Relaxed structures: Fdd2 PdF4(010) on Cmc21 Si2N2O(110)

2 cells of PdF4(010) on 2 of Si2N2O(110), with [101] along [1-10]; the film is strained by +3.1% and −3.5% in the plane and +0.3% along its normal. The learned potential PET-MAD placed the film on the substrate, for up to three pairs of terminations. DFT then relaxed up to 6 Å on each side of the interface, with the rest of the substrate held and the rest of the film rigid, and the same atoms of each slab alone.

The interface (80 F, 32 N, 16 O, 20 Pd and 32 Si atoms), relaxed in r2SCAN+rVV10:
180
Lattice="0 5.2174 0 -9.6977 0 0 0 0 56" pbc="T T F"
N -8.97 2.259 7.026
N -4.121 2.259 7.026
Si -7.467 2.621 7.442
Si -2.618 2.621 7.442
O -6.883 4.103 7.552
O -2.034 4.103 7.552
N -6.517 1.462 8.184
N -1.668 1.462 8.184
Si -9.67 1.683 8.426
Si -4.821 1.683 8.426
Si -7.272 0.007 8.705
Si -2.423 0.007 8.705
N -8.953 0.19 8.993
N -4.104 0.19 8.993
O -9.477 2.77 9.66
O -4.628 2.77 9.66
Si -4.852 4.314 10.111
Si -0.003 4.314 10.111
N -6.53 4.71 10.169
N -1.681 4.71 10.169
N -8.95 4.506 11.649
N -4.102 4.506 11.649
Si -7.278 4.879 11.713
Si -2.429 4.879 11.713
O -7.019 1.174 12.243
O -2.17 1.174 12.243
N -6.524 3.775 12.804
N -1.675 3.775 12.804
Si -4.85 4.005 13.12
Si -0.001 4.005 13.12
Si -7.274 2.328 13.358
Si -2.425 2.328 13.358
N -8.948 2.558 13.674
N -4.1 2.558 13.674
O -9.443 5.16 14.234
O -4.594 5.16 14.234
Si -4.85 1.455 14.77
Si -0.001 1.455 14.77
N -6.524 1.84 14.835
N -1.675 1.84 14.835
N -8.948 1.605 16.311
N -4.1 1.605 16.311
Si -7.274 1.991 16.376
Si -2.425 1.991 16.376
O -7.019 3.503 16.912
O -2.17 3.503 16.912
N -6.524 0.887 17.472
N -1.675 0.887 17.472
Si -4.85 1.118 17.788
Si -0.001 1.118 17.788
Si -7.274 4.658 18.026
Si -2.425 4.658 18.026
N -8.948 4.888 18.342
N -4.1 4.888 18.342
O -9.443 2.272 18.903
O -4.594 2.272 18.903
Si -9.693 3.782 19.432
Si -4.849 3.785 19.444
N -6.52 4.182 19.514
N -1.667 4.195 19.502
N -8.922 3.886 20.963
N -4.1 3.953 20.985
Si -2.42 4.282 21.045
Si -7.265 4.319 21.066
O -7.064 0.62 21.616
O -2.129 0.511 21.726
N -1.645 3.1 22.021
N -6.498 3.222 22.171
Si -0.008 3.396 22.409
Si -4.826 3.502 22.496
Si -2.453 1.757 22.713
Si -7.255 1.775 22.751
N -4.118 2.016 22.991
N -8.932 2.01 23.081
O -9.508 4.622 23.439
O -4.491 4.692 23.564
Si -0.073 0.861 24.015
Si -4.792 0.941 24.206
N -6.465 1.31 24.223
N -1.706 1.287 24.237
F -2.202 3.868 24.499
F -7.115 3.855 24.835
F -9.057 0.675 25.481
F -4.039 1.808 25.459
Pd -7.101 0.245 25.779
Pd -2.131 2.51 25.761
F -5.23 5.181 25.887
F -0.348 2.967 26.012
F -7.351 1.968 26.767
F -2.691 4.018 27.063
F -2.404 1.424 27.413
F -7.485 4.473 27.541
F -5.132 3.159 27.557
F -0.235 5.188 27.61
Pd -6.747 2.814 28.386
Pd -1.863 5.065 28.456
F -6.119 1.213 29.078
F -8.567 2.425 29.188
F -3.706 5.056 29.245
F -1.353 3.536 29.359
F -1.252 1.026 29.884
F -3.76 2.429 29.879
F -8.563 5.033 29.922
F -6.156 3.783 29.951
Pd -9.153 1.364 30.731
Pd -4.304 3.973 30.731
F -5.036 0.395 31.622
F -7.545 1.72 31.577
F -0.187 3.004 31.622
F -2.696 4.329 31.577
F -0.187 0.39 32.249
F -5.036 2.998 32.249
F -2.696 1.712 32.297
F -7.544 4.321 32.297
Pd -4.306 1.363 33.146
Pd -9.155 3.972 33.146
F -6.157 1.151 33.951
F -8.66 2.433 34.023
F -1.308 3.76 33.951
F -3.811 5.042 34.023
F -1.39 1.127 34.587
F -6.239 3.736 34.587
F -3.723 2.445 34.658
F -8.571 5.053 34.658
Pd -6.729 0.06 35.464
Pd -1.88 2.669 35.464
F -5.121 0.415 36.31
F -0.272 3.024 36.31
F -7.46 1.7 36.355
F -2.612 4.308 36.355
F -0.271 0.408 37.03
F -2.611 1.694 36.983
F -5.12 3.017 37.03
F -7.46 4.303 36.983
Pd -1.882 0.059 37.879
Pd -6.73 2.667 37.879
F -8.582 2.456 38.685
F -3.733 5.064 38.685
F -6.236 1.129 38.756
F -1.387 3.737 38.756
F -3.815 2.431 39.321
F -8.663 5.04 39.321
F -1.298 1.14 39.391
F -6.147 3.749 39.391
Pd -9.153 1.364 40.198
Pd -4.304 3.973 40.198
F -7.545 1.72 41.044
F -2.696 4.329 41.044
F -5.036 0.395 41.089
F -0.187 3.004 41.089
F -0.187 0.39 41.716
F -5.036 2.998 41.716
F -2.696 1.712 41.763
F -7.544 4.321 41.763
Pd -4.306 1.363 42.613
Pd -9.155 3.972 42.613
F -6.136 1.095 43.425
F -8.581 2.429 43.436
F -1.287 3.704 43.425
F -3.732 5.037 43.436
F -3.722 2.427 44.133
F -8.571 5.036 44.133
F -1.3 1.09 44.203
F -6.149 3.699 44.203
Pd -6.742 0.061 44.957
Pd -1.893 2.669 44.957
F -5.133 0.365 45.82
F -7.479 1.711 45.77
F -0.284 2.974 45.82
F -2.63 4.319 45.77
F -2.673 1.746 46.478
F -7.522 4.355 46.478
F -0.326 0.34 46.864
F -5.175 2.948 46.864
Pd -2.064 0.079 47.403
Pd -6.913 2.688 47.403
F -6.57 1.112 48.285
F -1.721 3.721 48.285
F -1.863 1.042 48.962
F -6.712 3.651 48.962

The strained slab of Fdd2 PdF4(010) alone (80 F and 20 Pd atoms), relaxed in r2SCAN+rVV10:
100
Lattice="0 5.2174 0 -9.6977 0 0 0 0 38.4" pbc="T T F"
F -1.884 3.653 6.923
F -6.54 1.078 6.96
F -1.792 1.118 7.58
F -6.481 3.756 7.603
Pd -6.845 0.105 8.497
Pd -2.098 2.691 8.482
F -0.359 2.953 8.995
F -5.135 0.383 9.092
F -7.483 1.769 9.402
F -2.662 4.369 9.409
F -0.285 0.373 10.042
F -2.615 1.726 10.135
F -5.123 3.007 10.064
F -7.449 4.344 10.115
Pd -1.882 0.069 10.929
Pd -6.729 2.692 10.933
F -6.133 1.109 11.687
F -1.28 3.701 11.672
F -8.552 2.446 11.752
F -3.702 5.055 11.758
F -1.265 1.11 12.447
F -3.725 2.441 12.433
F -8.574 5.05 12.431
F -6.119 3.729 12.454
Pd -9.141 1.376 13.265
Pd -4.292 3.985 13.265
F -7.533 1.732 14.111
F -2.684 4.34 14.111
F -5.024 0.407 14.156
F -0.175 3.016 14.156
F -0.175 0.402 14.783
F -2.684 1.724 14.83
F -5.024 3.01 14.783
F -7.532 4.333 14.83
Pd -4.294 1.375 15.68
Pd -9.143 3.983 15.68
F -6.145 1.163 16.485
F -1.296 3.772 16.485
F -8.648 2.445 16.557
F -3.799 5.053 16.557
F -1.378 1.139 17.121
F -6.227 3.748 17.121
F -3.711 2.456 17.192
F -8.559 5.065 17.192
Pd -6.717 0.072 17.998
Pd -1.868 2.68 17.998
F -5.109 0.427 18.844
F -0.26 3.036 18.844
F -7.449 1.712 18.889
F -2.6 4.32 18.889
F -2.599 1.706 19.516
F -7.448 4.315 19.516
F -0.259 0.42 19.564
F -5.108 3.029 19.564
Pd -1.869 0.07 20.413
Pd -6.718 2.679 20.413
F -8.57 2.467 21.218
F -3.721 5.076 21.218
F -6.224 1.14 21.29
F -1.375 3.749 21.29
F -1.286 1.152 21.925
F -3.803 2.443 21.854
F -6.135 3.761 21.925
F -8.651 5.052 21.854
Pd -9.141 1.376 22.731
Pd -4.292 3.985 22.731
F -5.024 0.407 23.622
F -7.533 1.732 23.577
F -0.175 3.016 23.622
F -2.684 4.34 23.577
F -0.175 0.402 24.25
F -5.024 3.01 24.25
F -2.684 1.724 24.297
F -7.532 4.333 24.297
Pd -4.294 1.375 25.146
Pd -9.143 3.983 25.146
F -6.124 1.107 25.959
F -8.569 2.44 25.97
F -1.275 3.716 25.959
F -3.72 5.049 25.97
F -1.288 1.102 26.736
F -3.71 2.439 26.666
F -6.137 3.71 26.736
F -8.559 5.048 26.666
Pd -6.73 0.072 27.491
Pd -1.881 2.681 27.491
F -7.466 1.722 28.304
F -2.618 4.331 28.304
F -5.121 0.377 28.353
F -0.272 2.986 28.353
F -2.661 1.758 29.012
F -7.51 4.367 29.012
F -0.314 0.351 29.397
F -5.163 2.96 29.397
Pd -2.052 0.091 29.937
Pd -6.901 2.7 29.937
F -6.558 1.124 30.819
F -1.709 3.732 30.819
F -1.851 1.054 31.496
F -6.7 3.663 31.496
